Relaxed structures from a DFT study of these cases:
- Mg on Ga's site with added H near the interface of amorphous Al2O3 on amorphous InGaZnO4
- Mg on Ga's site near the interface of amorphous Al2O3 on amorphous InGaZnO4

They can include metastable forms and reference structures, such as a clean host or a free molecule. Learned potentials proposed many of the starting structures, and made any amorphous part.

A periodic cell (Al52Ga19HIn20MgO158Zn20, charge +2), relaxed in r2SCAN:
271
Lattice="11 0 0 0 11 0 0 0 25.6374" pbc="T T T"
O 7.568 9.485 0.213
O 0.264 9.914 0.228
Ga 8.284 3.748 0.307
In 2.566 3.941 0.495
O 5.691 7.183 0.641
Zn 6.948 0.258 0.668
Zn 3.542 0.526 0.657
In 9.403 9.085 1.036
Ga 5.684 5.3 1.068
O 8.969 5.313 1.098
In 3.566 7.506 1.066
O 1.38 7.719 1.126
O 5.848 3.224 1.169
In 10.945 6.137 1.154
O 3.831 5.378 1.322
O 3.095 2.185 1.634
O 9.067 2.64 1.593
Zn 10.967 2.883 1.622
O 3.34 9.81 1.592
O 0.411 0.965 1.736
Zn 1.462 9.648 1.816
O 0.927 4.447 2.166
O 5.828 0.273 2.351
O 8.788 10.601 2.449
O 9.634 7.54 2.516
Ga 5.777 2.106 2.558
O 6.389 5.543 2.859
Zn 8.448 5.807 2.948
Ga 10.361 0.3 3.074
O 4.302 7.689 3.075
Ga 2.836 1.993 3.42
Zn 8.83 2.863 3.482
O 0.395 9.726 3.473
In 4.274 9.867 3.479
O 1.038 6.694 3.679
O 7.135 2.093 3.825
O 4.583 2.673 3.89
Zn 4.982 4.679 3.945
Ga 1.326 4.857 3.946
Ga 10.739 7.978 3.932
In 7.368 10.902 4.099
O 2.919 0.35 4.192
O 9.379 4.517 4.244
Zn 2.858 7.104 4.213
In 6.031 7.304 4.276
O 1.655 2.994 4.369
O 10.101 1.463 4.481
O 6.024 9.367 4.464
O 3.206 5.183 4.554
O 7.94 6.857 4.956
Zn 1.584 10.161 5.008
O 2.934 8.802 5.1
O 8.772 10.056 5.447
Ga 5.74 2.401 5.464
O 6.171 4.217 5.534
Zn 0.087 2.948 5.617
O 10.677 8.126 5.738
O 6.597 0.873 5.927
O 0.839 4.884 5.874
In 8.31 4.964 5.941
O 5.091 6.808 6.142
In 2.772 3.976 6.296
In 9.757 0.534 6.469
In 8.686 8.213 6.505
O 4.157 2.317 6.591
Zn 0.304 6.525 6.683
O 0.833 10.74 6.715
In 3.845 8.254 6.892
Zn 2.718 0.875 7.032
O 9.717 2.62 7.031
O 1.496 2.49 7.145
Zn 5.704 5.33 7.289
O 9.428 6.293 7.347
O 4.135 10.347 7.269
O 1.726 7.664 7.593
In 6.359 10.784 7.629
O 7.049 8.77 7.688
O 7.456 4.446 7.791
Ga 0.814 9.29 7.875
O 3.966 4.502 7.994
O 8.427 0.405 8.136
In 8.068 2.548 8.511
Ga 4.39 2.585 8.521
O 6.077 1.843 8.643
O 10.122 9.075 8.611
In 0.237 2.997 8.75
Zn 8.648 5.484 8.994
O 4.166 8.253 9.027
O 3.295 1.091 9.077
Ga 3.879 10.172 9.169
O 5.841 5.983 9.355
In 6.321 7.997 9.444
O 1.956 9.708 9.359
O 10.966 1.096 9.549
O 9.457 3.782 9.65
Zn 2.203 7.582 9.554
O 5.693 10.34 9.731
Ga 4.253 5.182 9.763
O 1.661 3.884 9.985
In 9.354 10.934 9.978
Zn 1.652 0.466 10.123
Ga 10.009 7.958 10.115
O 8.378 7.056 10.161
O 4.44 3.383 10.296
O 0.471 6.935 10.381
Zn 6.123 1.148 10.527
O 8.061 1.506 10.589
O 3.134 6.292 10.707
Ga 2.848 2.985 11.17
O 9.806 9.403 11.315
In 1.132 5.299 11.536
O 6.017 8.494 11.538
O 2.154 1.394 11.701
In 9.158 2.865 11.726
Mg 4.162 7.596 11.762
O 3.431 9.44 11.923
Zn 7.971 6.412 11.992
O 5.297 1.151 12.244
O 10.871 3.78 12.296
O 8.066 4.59 12.37
O 2.81 4.235 12.504
O 6.077 7.316 12.487
Zn 5.046 10.277 12.541
O 10.111 1.081 12.773
Ga 0.926 1.301 13.051
Ga 9.891 9.087 13.142
O 8.52 7.804 13.301
Ga 2.269 9.227 13.316
H 2.742 6.457 13.41
O 3.266 7.266 13.484
O 0.597 8.329 13.452
Ga 5.986 2.041 13.649
O 0.714 5.681 13.667
O 7.82 2.26 13.768
O 5.818 3.853 13.933
Zn 3.948 4.281 13.944
Al 7.733 4.132 14.04
O 1.529 10.818 13.954
Al 0.069 4.081 14.078
Ga 6.891 8.25 14.061
O 6.298 10.009 14.077
O 1.016 2.595 14.304
Al 0.62 7.052 14.711
O 9.531 9.975 14.689
In 9.309 1.078 14.793
O 9.432 3.946 14.848
O 7.415 5.656 15.005
O 3.155 9.236 15.034
O 5.332 1.416 15.322
O 4.077 5.706 15.414
Al 3.657 7.531 15.4
O 5.667 7.575 15.355
Al 6.19 10.879 15.645
O 3.133 3.442 15.737
O 10.208 7.265 15.715
Al 2.009 10.459 15.679
O 1.972 6.833 15.778
Al 5.793 5.71 15.868
Al 1.369 2.532 16.064
O 0.701 4.301 16.078
Al 8.641 6.487 16.051
O 7.806 0.322 16.206
Al 2.41 5.095 16.153
O 8.091 8.248 16.241
Al 9.832 9.012 16.199
O 2.282 1.053 16.291
O 0.531 9.66 16.349
O 10.528 1.919 16.408
Al 4.626 2.716 16.408
Al 9.778 3.592 16.668
O 5.759 4.08 16.729
O 5.521 9.753 16.811
Al 6.471 8.197 16.994
O 8.062 2.814 17.231
O 8.896 5.151 17.196
O 3.936 7.691 17.337
O 6.632 6.361 17.415
Al 7.261 4.327 17.648
O 2.741 10.189 17.64
Al 7.874 1.156 17.768
O 4.296 1.952 17.928
O 2.522 5.223 17.9
Al 4.192 9.338 17.885
O 1.532 2.606 18.038
Al 2.633 1.085 18.144
Al 1.005 9.602 18.058
Al 2.718 6.896 18.388
O 10.118 9.104 18.403
O 10.303 3.517 18.487
O 6.472 0.537 18.644
O 1.355 7.979 18.581
O 9.323 0.814 18.716
Al 10.877 1.804 18.664
Al 1.139 4.315 18.667
O 6.755 8.499 18.733
O 0.872 0.218 18.802
O 0.1 5.757 18.851
Al 9.445 5.053 19.223
Al 7.197 6.777 19.187
O 8.937 6.849 19.326
Al 10.682 7.439 19.255
O 7.47 4.741 19.353
Al 5.114 1.518 19.483
O 4.548 9.351 19.645
Al 9.46 10.295 19.613
Al 6.374 9.973 19.814
O 3.333 0.89 19.873
O 3.444 6.751 19.983
O 0.443 1.92 20.434
O 1.851 4.255 20.36
O 5.934 6.385 20.368
O 5.984 2.805 20.452
O 7.994 10.191 20.506
Al 0.974 0.197 20.702
Al 6.137 4.619 20.813
Al 4.84 7.764 20.777
O 2.067 9.764 20.826
O 5.559 0.357 20.881
O 9.776 4.714 20.938
O 0.107 7.479 20.979
O 10.455 10.334 21.026
Al 3.752 10.477 20.96
Al 2.937 5.475 21.089
Al 1.278 2.999 21.491
O 6.207 8.786 21.452
O 4.364 4.562 21.64
Al 6.598 1.663 21.826
Al 0.051 5.793 21.821
Al 1.66 8.183 21.769
O 3.607 8.276 22.016
Al 7.591 9.626 22.14
O 8.265 2.346 22.244
O 1.814 6.295 22.173
O 7.184 4.857 22.306
Al 8.872 4.205 22.394
O 0.983 0.474 22.507
O 2.675 2.455 22.498
O 0.42 3.981 22.642
Al 10.598 10.239 22.846
O 3.858 10.944 22.759
Al 4.129 3.361 22.923
O 6.98 0.107 23.004
O 9.062 9.081 22.975
O 5.601 2.398 23.125
O 9.769 5.946 23.08
Al 2.449 0.852 23.301
O 0.762 8.867 23.261
O 5.018 6.449 23.569
Al 4.137 7.918 23.64
Al 6.57 5.766 23.71
Al 5.342 10.837 23.744
Al 9.267 7.467 23.759
Al 8.704 1.729 23.867
O 9.995 0.532 24.168
O 9.306 3.547 24.207
O 7.57 7.175 24.188
O 5.352 9.131 24.249
Al 0.091 3.936 24.338
O 4.051 3.474 24.688
O 2.817 8.051 24.764
O 2.132 0.523 24.957
Al 5.707 2.646 25.019
Al 1.034 8.396 25.001
O 6.683 4.613 25.095
O 5.193 0.814 25.233
O 7.496 1.955 25.171
O 0.993 5.15 25.211
O 10.263 7.662 25.217
Al 6.55 8.229 25.2
O 0.579 2.572 25.339
Al 0.429 0.741 25.494

A periodic cell (Al52Ga19HIn20MgO158Zn20, charge +2), relaxed in r2SCAN:
271
Lattice="11 0 0 0 11 0 0 0 25.6374" pbc="T T T"
O 7.566 9.479 0.208
O 0.26 9.906 0.227
Ga 8.284 3.737 0.3
In 2.566 3.932 0.493
Zn 3.54 0.513 0.649
O 5.694 7.181 0.646
Zn 6.941 0.249 0.66
In 9.398 9.075 1.031
Ga 5.684 5.295 1.061
O 8.973 5.297 1.097
In 10.943 6.13 1.149
In 3.567 7.5 1.057
O 1.38 7.709 1.121
O 5.843 3.214 1.165
O 3.831 5.372 1.318
O 3.092 2.171 1.631
O 9.061 2.626 1.589
Zn 10.96 2.875 1.614
O 3.33 9.806 1.597
O 0.409 0.957 1.734
Zn 1.453 9.633 1.815
O 0.924 4.436 2.16
O 5.818 0.256 2.346
O 8.78 10.588 2.449
Ga 5.762 2.089 2.545
O 9.62 7.529 2.513
O 6.39 5.534 2.853
Zn 8.448 5.791 2.944
Ga 10.353 0.292 3.065
O 4.3 7.682 3.067
Ga 2.826 1.977 3.414
Zn 8.815 2.851 3.475
O 0.378 9.712 3.469
In 4.264 9.858 3.481
O 1.021 6.684 3.671
O 7.122 2.075 3.814
O 4.574 2.66 3.881
Zn 4.975 4.667 3.931
Ga 1.31 4.848 3.938
Ga 10.719 7.965 3.935
In 7.364 10.884 4.096
O 2.909 0.344 4.213
O 9.378 4.498 4.241
Zn 2.848 7.088 4.186
In 6.036 7.293 4.259
O 1.645 2.98 4.364
O 10.089 1.446 4.48
O 3.194 5.169 4.535
O 6.013 9.356 4.47
O 7.938 6.841 4.962
Zn 1.561 10.14 5
O 2.914 8.786 5.082
Ga 5.745 2.383 5.443
O 6.174 4.198 5.513
O 8.754 10.036 5.463
Zn 0.066 2.94 5.602
O 10.665 8.11 5.742
O 6.604 0.86 5.925
O 0.826 4.872 5.867
In 8.316 4.945 5.944
O 5.085 6.794 6.114
In 2.756 3.945 6.261
In 9.749 0.523 6.467
In 8.673 8.193 6.526
O 4.15 2.286 6.563
Zn 0.298 6.512 6.69
O 0.828 10.723 6.716
In 3.832 8.236 6.862
Zn 2.712 0.852 6.974
O 9.694 2.623 7.016
O 1.482 2.477 7.141
Zn 5.706 5.322 7.248
O 4.147 10.335 7.242
O 9.419 6.271 7.355
O 1.718 7.644 7.596
In 6.365 10.745 7.614
O 7.039 8.735 7.727
O 7.431 4.433 7.787
O 3.972 4.475 7.933
Ga 0.81 9.264 7.872
O 8.42 0.392 8.13
Ga 4.386 2.542 8.481
In 8.054 2.536 8.51
O 6.068 1.792 8.632
O 10.118 9.067 8.611
In 0.21 3.044 8.725
O 3.286 1.062 9.045
Zn 8.594 5.494 9.003
O 4.133 8.24 8.973
Ga 3.868 10.155 9.136
O 5.827 5.964 9.37
O 1.946 9.715 9.359
O 10.91 1.148 9.543
In 6.247 7.993 9.492
O 9.429 3.794 9.64
Zn 2.229 7.59 9.578
Ga 4.229 5.137 9.677
O 5.677 10.283 9.758
Zn 1.605 0.525 10.007
O 1.643 3.887 9.98
In 9.342 10.922 9.97
Ga 10.013 7.954 10.123
O 4.42 3.345 10.246
O 8.366 7.071 10.174
O 0.484 6.941 10.391
Zn 6.116 1.13 10.517
O 8.053 1.503 10.578
O 3.134 6.231 10.657
Ga 2.829 2.988 11.146
O 9.794 9.408 11.311
In 1.147 5.317 11.578
O 5.765 8.305 11.629
O 2.161 1.362 11.672
In 9.174 2.85 11.714
H 3.081 10.895 11.945
Zn 8.058 6.409 12.013
O 3.375 9.951 11.963
Mg 4.266 6.918 12.054
O 5.341 1.068 12.246
O 10.919 3.709 12.28
O 8.103 4.58 12.369
O 2.871 4.254 12.464
Zn 5.261 10.138 12.521
O 6.171 7.208 12.578
O 10.107 1.052 12.773
Ga 0.916 1.287 13.05
Ga 9.939 9.114 13.146
O 8.592 7.799 13.306
O 0.618 8.354 13.442
Ga 2.365 9.17 13.392
O 3.291 7.542 13.484
Ga 5.984 2.021 13.633
O 0.599 5.673 13.636
O 7.818 2.247 13.762
O 5.809 3.838 13.875
O 1.546 10.809 13.942
Al 7.722 4.117 14.028
Zn 3.917 4.25 13.978
Al 0.054 4.058 14.075
O 6.392 9.969 14.104
Ga 7.012 8.215 14.178
O 1.039 2.587 14.298
Al 0.647 7.052 14.661
O 9.534 9.974 14.704
In 9.3 1.071 14.8
O 9.419 3.93 14.849
O 7.414 5.657 14.989
O 3.194 9.328 15.164
O 5.338 1.407 15.316
Al 3.65 7.567 15.315
O 4.079 5.726 15.351
O 5.681 7.576 15.378
O 3.142 3.454 15.737
O 10.241 7.275 15.708
Al 1.989 10.502 15.676
Al 6.201 10.872 15.652
O 1.977 6.847 15.754
Al 5.782 5.731 15.865
Al 8.687 6.465 16.009
Al 1.367 2.546 16.068
O 0.71 4.307 16.055
Al 2.413 5.124 16.13
O 7.811 0.33 16.218
O 8.078 8.219 16.192
Al 9.859 9.01 16.21
O 2.288 1.077 16.307
O 10.527 1.926 16.399
Al 4.631 2.71 16.405
O 0.535 9.697 16.365
Al 9.759 3.583 16.671
O 5.758 4.085 16.698
O 5.548 9.756 16.829
Al 6.462 8.179 17.008
O 8.05 2.829 17.235
O 8.899 5.157 17.184
O 3.948 7.691 17.334
O 6.619 6.341 17.432
Al 7.249 4.355 17.638
O 2.741 10.228 17.709
Al 7.87 1.171 17.776
O 4.3 1.968 17.934
O 2.524 5.235 17.881
Al 4.182 9.345 17.858
O 1.527 2.615 18.047
Al 1.02 9.618 18.068
Al 2.638 1.099 18.159
Al 2.726 6.908 18.372
O 10.106 9.104 18.385
O 10.297 3.521 18.483
O 6.47 0.549 18.648
O 1.353 7.985 18.573
O 9.317 0.828 18.724
Al 10.873 1.814 18.682
Al 1.149 4.327 18.66
O 6.779 8.493 18.736
O 0.848 0.226 18.82
O 0.102 5.758 18.847
Al 9.448 5.051 19.223
Al 7.204 6.772 19.194
Al 10.685 7.44 19.247
O 8.943 6.845 19.329
O 7.473 4.743 19.352
Al 5.116 1.527 19.488
O 4.556 9.356 19.632
Al 9.461 10.3 19.604
Al 6.375 9.976 19.803
O 3.333 0.916 19.889
O 3.444 6.754 19.974
O 0.437 1.928 20.448
O 1.858 4.261 20.355
O 5.935 6.388 20.373
O 5.986 2.811 20.456
O 7.994 10.195 20.499
Al 0.967 0.201 20.708
Al 6.138 4.622 20.814
Al 4.839 7.772 20.761
O 2.07 9.77 20.825
O 5.56 0.36 20.882
O 9.781 4.711 20.937
Al 3.755 10.486 20.949
O 0.11 7.481 20.971
O 10.451 10.329 21.024
Al 2.941 5.482 21.084
O 6.205 8.789 21.45
Al 1.285 3.009 21.488
O 4.364 4.566 21.642
Al 6.599 1.664 21.823
Al 0.053 5.795 21.817
Al 1.662 8.184 21.762
O 3.608 8.268 22.01
Al 7.591 9.627 22.131
O 8.265 2.345 22.241
O 1.815 6.297 22.17
O 7.186 4.855 22.307
Al 8.874 4.202 22.391
O 0.978 0.467 22.512
O 2.674 2.453 22.5
O 0.426 3.987 22.642
Al 10.595 10.232 22.843
O 3.857 10.941 22.755
Al 4.128 3.361 22.921
O 6.984 0.108 23.003
O 9.059 9.078 22.972
O 5.601 2.397 23.124
O 9.769 5.945 23.076
Al 2.448 0.847 23.297
O 0.759 8.861 23.257
O 5.016 6.444 23.588
Al 4.136 7.914 23.634
Al 6.57 5.762 23.709
Al 5.342 10.832 23.735
Al 9.265 7.464 23.754
Al 8.7 1.72 23.861
O 9.99 0.524 24.169
O 9.307 3.541 24.203
O 7.57 7.169 24.189
O 5.35 9.127 24.245
Al 0.093 3.93 24.335
O 4.049 3.469 24.686
O 2.817 8.051 24.76
O 2.13 0.515 24.954
Al 5.704 2.64 25.014
Al 1.032 8.39 24.996
O 6.684 4.608 25.095
O 5.192 0.806 25.228
O 7.494 1.951 25.166
O 0.994 5.143 25.211
O 10.26 7.655 25.215
Al 6.546 8.223 25.195
O 0.579 2.565 25.336
Al 0.427 0.733 25.489

A periodic cell (Al52Ga19HIn20MgO158Zn20, charge +2), relaxed in r2SCAN:
271
Lattice="11 0 0 0 11 0 0 0 25.6374" pbc="T T T"
O 7.578 9.469 0.225
O 0.275 9.906 0.245
Ga 8.297 3.734 0.312
In 2.58 3.929 0.487
Zn 6.939 0.241 0.637
Zn 3.55 0.503 0.642
O 5.714 7.178 0.674
In 9.413 9.067 1.049
Ga 5.703 5.291 1.072
O 8.982 5.293 1.132
In 10.949 6.126 1.142
In 3.576 7.485 1.068
O 1.387 7.701 1.133
O 5.859 3.204 1.179
O 3.848 5.358 1.336
O 3.115 2.17 1.624
O 9.073 2.623 1.604
Zn 10.971 2.877 1.623
O 3.358 9.786 1.583
O 0.434 0.962 1.749
Zn 1.481 9.627 1.821
O 0.939 4.441 2.169
O 5.841 0.242 2.34
O 9.656 7.522 2.545
O 8.824 10.569 2.478
Ga 5.785 2.07 2.556
O 6.408 5.51 2.878
Zn 8.485 5.776 2.993
Ga 10.392 0.288 3.086
O 4.311 7.662 3.083
Ga 2.834 1.967 3.402
Zn 8.814 2.839 3.486
O 0.429 9.716 3.49
In 4.308 9.839 3.462
O 1.076 6.69 3.719
O 7.134 2.043 3.84
O 4.587 2.641 3.898
Zn 4.994 4.633 3.922
Ga 1.365 4.846 3.934
Ga 10.774 7.973 3.948
In 7.393 10.862 4.101
O 2.953 0.325 4.16
O 9.382 4.465 4.293
Zn 2.895 7.089 4.255
In 6.056 7.269 4.268
O 1.67 2.97 4.376
O 6.059 9.323 4.44
O 10.111 1.448 4.496
O 3.236 5.152 4.567
O 7.947 6.802 5.003
Zn 1.633 10.168 5.008
O 2.97 8.795 5.13
Ga 5.716 2.328 5.463
O 6.213 4.129 5.548
O 8.775 10.05 5.494
Zn 0.029 2.985 5.585
O 10.694 8.121 5.763
O 6.532 0.786 5.918
O 0.848 4.86 5.856
In 8.329 4.906 6.014
O 5.096 6.792 6.137
In 2.745 3.912 6.28
In 9.753 0.562 6.486
In 8.694 8.192 6.527
O 4.137 2.293 6.636
Zn 0.336 6.498 6.665
O 0.837 10.733 6.704
In 3.856 8.234 6.932
O 9.606 2.703 6.982
Zn 2.672 0.819 7.127
Zn 5.638 5.23 7.138
O 1.445 2.47 7.158
O 9.475 6.244 7.341
O 4.129 10.306 7.36
O 1.734 7.624 7.589
O 7.043 8.71 7.718
In 6.349 10.74 7.65
Ga 0.772 9.235 7.799
O 7.351 4.577 7.934
O 3.951 4.564 7.958
O 8.414 0.429 8.137
Ga 4.382 2.512 8.549
In 8.041 2.591 8.524
O 10.082 9.046 8.56
O 6.08 1.822 8.653
In 0.273 3.029 8.792
Zn 8.802 5.503 9.015
O 3.284 1.031 9.118
O 4.218 8.169 9.05
O 1.913 9.646 9.316
Ga 3.878 10.084 9.291
O 10.974 1.088 9.474
In 6.338 8.021 9.523
O 9.484 3.78 9.64
Zn 2.064 7.616 9.587
Ga 3.849 5.09 9.748
O 5.732 10.304 9.751
O 5.591 5.964 9.889
O 1.76 3.965 9.955
In 9.346 10.977 9.978
Zn 1.618 0.381 10.12
Ga 9.944 7.986 10.107
H 6.232 5.314 10.204
O 8.306 7.05 10.158
O 4.379 3.357 10.266
O 0.329 6.865 10.335
Zn 6.141 1.111 10.549
O 8.056 1.552 10.575
O 2.964 6.347 10.722
Ga 2.819 2.931 11.212
O 9.77 9.433 11.288
In 1.142 5.361 11.627
O 6.007 8.462 11.594
O 2.066 1.37 11.663
O 3.441 9.503 11.739
In 9.157 2.855 11.773
Mg 4.143 7.533 11.798
Zn 8.036 6.467 12.08
O 5.244 1.176 12.22
O 10.917 3.721 12.261
O 8.081 4.622 12.342
O 2.808 4.216 12.488
O 6.109 7.288 12.529
Zn 4.999 10.285 12.549
O 10.083 1.038 12.764
Ga 0.9 1.245 13.063
Ga 9.925 9.159 13.147
O 8.53 7.895 13.302
Ga 2.38 9.14 13.282
O 0.594 8.352 13.386
O 3.255 7.433 13.477
Ga 5.938 2.082 13.619
O 0.554 5.677 13.647
O 7.787 2.271 13.697
O 5.815 3.901 13.871
Zn 3.974 4.499 13.87
O 1.583 10.766 13.887
Al 7.71 4.15 14.017
Al 0.049 4.047 14.075
Ga 6.886 8.303 14.058
O 6.275 10.057 14.057
O 0.985 2.55 14.302
Al 0.653 7.076 14.641
O 9.552 10.024 14.709
In 9.279 1.123 14.806
O 9.405 3.872 14.824
O 7.444 5.68 14.986
O 3.228 9.322 15.089
O 5.309 1.463 15.293
Al 3.64 7.562 15.278
O 4.102 5.749 15.387
O 5.713 7.612 15.362
Al 2.018 10.482 15.627
Al 6.157 10.922 15.631
O 3.114 3.482 15.718
O 1.969 6.846 15.75
O 10.24 7.297 15.673
Al 5.812 5.768 15.865
O 0.681 4.304 16.036
Al 8.678 6.522 16.029
Al 1.386 2.55 16.056
Al 2.404 5.125 16.123
O 7.773 0.382 16.184
Al 9.872 9.026 16.198
O 2.29 1.064 16.273
O 8.13 8.273 16.26
O 0.566 9.681 16.337
O 10.531 1.925 16.434
Al 4.612 2.77 16.382
Al 9.787 3.605 16.665
O 5.773 4.117 16.692
O 5.552 9.787 16.821
Al 6.5 8.23 16.992
O 8.068 2.847 17.237
O 8.92 5.176 17.168
O 3.952 7.7 17.32
O 6.654 6.379 17.415
Al 7.27 4.37 17.626
O 2.763 10.231 17.684
Al 7.871 1.187 17.762
O 4.311 1.991 17.907
O 2.517 5.239 17.874
Al 4.199 9.344 17.855
O 1.543 2.62 18.025
Al 1.039 9.624 18.043
Al 2.653 1.103 18.127
Al 2.736 6.912 18.359
O 10.135 9.118 18.384
O 10.317 3.538 18.483
O 6.478 0.565 18.647
Al 10.88 1.813 18.634
O 1.372 7.997 18.575
O 9.319 0.827 18.706
Al 1.154 4.327 18.665
O 6.771 8.516 18.737
O 0.865 0.229 18.801
O 0.118 5.772 18.861
Al 9.46 5.07 19.216
Al 7.215 6.796 19.184
Al 10.702 7.459 19.245
O 7.484 4.765 19.341
O 8.955 6.867 19.322
Al 5.125 1.551 19.468
O 4.56 9.37 19.636
Al 9.471 10.306 19.595
Al 6.381 9.996 19.801
O 3.349 0.933 19.863
O 3.456 6.756 19.963
O 0.447 1.932 20.421
O 1.871 4.258 20.355
O 5.952 6.406 20.372
O 5.997 2.829 20.451
O 8.004 10.201 20.496
Al 0.972 0.209 20.69
Al 6.155 4.641 20.808
Al 4.844 7.785 20.754
O 2.088 9.787 20.834
O 5.568 0.382 20.877
O 9.782 4.73 20.933
Al 3.767 10.517 20.932
O 0.119 7.5 20.975
O 10.46 10.336 21.019
Al 2.949 5.487 21.076
Al 1.287 3.003 21.48
O 6.203 8.807 21.458
O 4.377 4.583 21.646
Al 6.607 1.679 21.817
Al 0.056 5.808 21.807
Al 1.676 8.191 21.762
O 3.611 8.242 22.018
Al 7.603 9.633 22.126
O 8.278 2.352 22.245
O 1.815 6.292 22.164
O 7.2 4.862 22.31
Al 8.892 4.206 22.391
O 0.982 0.486 22.502
O 2.684 2.462 22.5
O 0.411 3.968 22.636
O 3.866 10.944 22.747
Al 10.607 10.24 22.836
Al 4.14 3.371 22.918
O 6.994 0.113 23.003
O 9.069 9.082 22.972
O 5.615 2.41 23.124
O 9.785 5.951 23.081
Al 2.455 0.85 23.29
O 0.773 8.872 23.264
O 5.032 6.438 23.631
Al 4.145 7.905 23.642
Al 6.587 5.757 23.719
Al 5.351 10.825 23.726
Al 9.276 7.47 23.756
Al 8.709 1.72 23.863
O 10.003 0.526 24.175
O 9.315 3.544 24.22
O 7.585 7.166 24.201
Al 0.103 3.922 24.333
O 5.358 9.124 24.256
O 4.064 3.472 24.688
O 2.825 8.04 24.77
O 2.138 0.514 24.948
Al 5.716 2.639 25.016
Al 1.044 8.393 25.001
O 6.7 4.604 25.11
O 5.2 0.804 25.219
O 7.504 1.946 25.173
O 1.005 5.136 25.211
O 10.27 7.657 25.222
Al 6.554 8.216 25.205
O 0.59 2.564 25.348
Al 0.439 0.731 25.495
